Relaxed structures from a DFT study of a single Mo adatom on one layer of pseudomorphic Nb on Mo(110)

They can include metastable forms and reference structures, such as a clean host or a free molecule. Learned potentials proposed many of the starting structures, and made any amorphous part.

A clean slab (Mo48Nb16), relaxed in r2SCAN+rVV10 with the first 32 atoms held:
64
Lattice="10.8887 0 0 -3.6296 10.266 0 0 0 22.2" pbc="T T F"
Mo 0 0 2
Mo 2.722 0 2
Mo 5.444 0 2
Mo 8.166 0 2
Mo -0.907 2.567 2
Mo 1.815 2.567 2
Mo 4.537 2.567 2
Mo 7.259 2.567 2
Mo -1.815 5.133 2
Mo 0.907 5.133 2
Mo 3.63 5.133 2
Mo 6.352 5.133 2
Mo -2.722 7.7 2
Mo 0 7.7 2
Mo 2.722 7.7 2
Mo 5.444 7.7 2
Mo 0.907 1.283 4.223
Mo 3.63 1.283 4.223
Mo 6.352 1.283 4.223
Mo 9.074 1.283 4.223
Mo 0 3.85 4.223
Mo 2.722 3.85 4.223
Mo 5.444 3.85 4.223
Mo 8.166 3.85 4.223
Mo -0.907 6.416 4.223
Mo 1.815 6.416 4.223
Mo 4.537 6.416 4.223
Mo 7.259 6.416 4.223
Mo -1.815 8.983 4.223
Mo 0.907 8.983 4.223
Mo 3.63 8.983 4.223
Mo 6.352 8.983 4.223
Mo 0 0 6.434
Mo 2.722 0 6.434
Mo 5.444 0 6.434
Mo 8.166 0 6.434
Mo -0.907 2.567 6.434
Mo 1.815 2.567 6.434
Mo 4.537 2.567 6.434
Mo 7.259 2.567 6.434
Mo -1.815 5.133 6.434
Mo 0.907 5.133 6.434
Mo 3.63 5.133 6.434
Mo 6.352 5.133 6.434
Mo -2.722 7.7 6.434
Mo 0 7.7 6.434
Mo 2.722 7.7 6.434
Mo 5.444 7.7 6.434
Nb 0.907 1.283 8.703
Nb 3.63 1.283 8.703
Nb 6.352 1.283 8.703
Nb 9.074 1.283 8.703
Nb 0 3.85 8.703
Nb 2.722 3.85 8.703
Nb 5.444 3.85 8.703
Nb 8.166 3.85 8.703
Nb -0.907 6.416 8.703
Nb 1.815 6.416 8.703
Nb 4.537 6.416 8.703
Nb 7.259 6.416 8.703
Nb -1.815 8.983 8.703
Nb 0.907 8.983 8.703
Nb 3.63 8.983 8.703
Nb 6.352 8.983 8.703

A clean slab (Mo48Nb16), relaxed in PBEsol with the first 32 atoms held:
64
Lattice="10.8412 0 0 -3.6138 10.2212 0 0 0 22.1032" pbc="T T F"
Mo 0 0 1.991
Mo 2.71 0 1.991
Mo 5.421 0 1.991
Mo 8.131 0 1.991
Mo -0.903 2.555 1.991
Mo 1.807 2.555 1.991
Mo 4.517 2.555 1.991
Mo 7.228 2.555 1.991
Mo -1.807 5.111 1.991
Mo 0.903 5.111 1.991
Mo 3.614 5.111 1.991
Mo 6.324 5.111 1.991
Mo -2.71 7.666 1.991
Mo 0 7.666 1.991
Mo 2.71 7.666 1.991
Mo 5.421 7.666 1.991
Mo 0.903 1.278 4.204
Mo 3.614 1.278 4.204
Mo 6.324 1.278 4.204
Mo 9.034 1.278 4.204
Mo 0 3.833 4.204
Mo 2.71 3.833 4.204
Mo 5.421 3.833 4.204
Mo 8.131 3.833 4.204
Mo -0.903 6.388 4.204
Mo 1.807 6.388 4.204
Mo 4.517 6.388 4.204
Mo 7.228 6.388 4.204
Mo -1.807 8.944 4.204
Mo 0.903 8.944 4.204
Mo 3.614 8.944 4.204
Mo 6.324 8.944 4.204
Mo 0 0 6.403
Mo 2.71 0 6.403
Mo 5.421 0 6.403
Mo 8.131 0 6.403
Mo -0.903 2.555 6.403
Mo 1.807 2.555 6.403
Mo 4.517 2.555 6.403
Mo 7.228 2.555 6.403
Mo -1.807 5.111 6.403
Mo 0.903 5.111 6.403
Mo 3.614 5.111 6.403
Mo 6.324 5.111 6.403
Mo -2.71 7.666 6.403
Mo 0 7.666 6.403
Mo 2.71 7.666 6.403
Mo 5.421 7.666 6.403
Nb 0.903 1.278 8.652
Nb 3.614 1.278 8.652
Nb 6.324 1.278 8.652
Nb 9.034 1.278 8.652
Nb 0 3.833 8.652
Nb 2.71 3.833 8.652
Nb 5.421 3.833 8.652
Nb 8.131 3.833 8.652
Nb -0.903 6.388 8.652
Nb 1.807 6.388 8.652
Nb 4.517 6.388 8.652
Nb 7.228 6.388 8.652
Nb -1.807 8.944 8.652
Nb 0.903 8.944 8.652
Nb 3.614 8.944 8.652
Nb 6.324 8.944 8.652

A clean slab (Mo48Nb16), relaxed in RPBE with the first 32 atoms held:
64
Lattice="10.9981 0 0 -3.666 10.3691 0 0 0 22.4231" pbc="T T F"
Mo 0 0 2.02
Mo 2.75 0 2.02
Mo 5.499 0 2.02
Mo 8.249 0 2.02
Mo -0.916 2.592 2.02
Mo 1.833 2.592 2.02
Mo 4.583 2.592 2.02
Mo 7.332 2.592 2.02
Mo -1.833 5.185 2.02
Mo 0.917 5.185 2.02
Mo 3.666 5.185 2.02
Mo 6.416 5.185 2.02
Mo -2.749 7.777 2.02
Mo 0 7.777 2.02
Mo 2.75 7.777 2.02
Mo 5.499 7.777 2.02
Mo 0.916 1.296 4.265
Mo 3.666 1.296 4.265
Mo 6.416 1.296 4.265
Mo 9.165 1.296 4.265
Mo 0 3.888 4.265
Mo 2.75 3.888 4.265
Mo 5.499 3.888 4.265
Mo 8.249 3.888 4.265
Mo -0.916 6.481 4.265
Mo 1.833 6.481 4.265
Mo 4.583 6.481 4.265
Mo 7.332 6.481 4.265
Mo -1.833 9.073 4.265
Mo 0.916 9.073 4.265
Mo 3.666 9.073 4.265
Mo 6.416 9.073 4.265
Mo 0 0 6.497
Mo 2.75 0 6.497
Mo 5.499 0 6.497
Mo 8.249 0 6.497
Mo -0.916 2.592 6.497
Mo 1.833 2.592 6.497
Mo 4.583 2.592 6.497
Mo 7.332 2.592 6.497
Mo -1.833 5.185 6.497
Mo 0.917 5.185 6.497
Mo 3.666 5.185 6.497
Mo 6.416 5.185 6.497
Mo -2.749 7.777 6.497
Mo 0 7.777 6.497
Mo 2.75 7.777 6.497
Mo 5.499 7.777 6.497
Nb 0.916 1.296 8.779
Nb 3.666 1.296 8.779
Nb 6.416 1.296 8.779
Nb 9.165 1.296 8.779
Nb 0 3.888 8.779
Nb 2.75 3.888 8.779
Nb 5.499 3.888 8.779
Nb 8.249 3.888 8.779
Nb -0.916 6.481 8.779
Nb 1.833 6.481 8.779
Nb 4.583 6.481 8.779
Nb 7.332 6.481 8.779
Nb -1.833 9.073 8.779
Nb 0.916 9.073 8.779
Nb 3.666 9.073 8.779
Nb 6.416 9.073 8.779
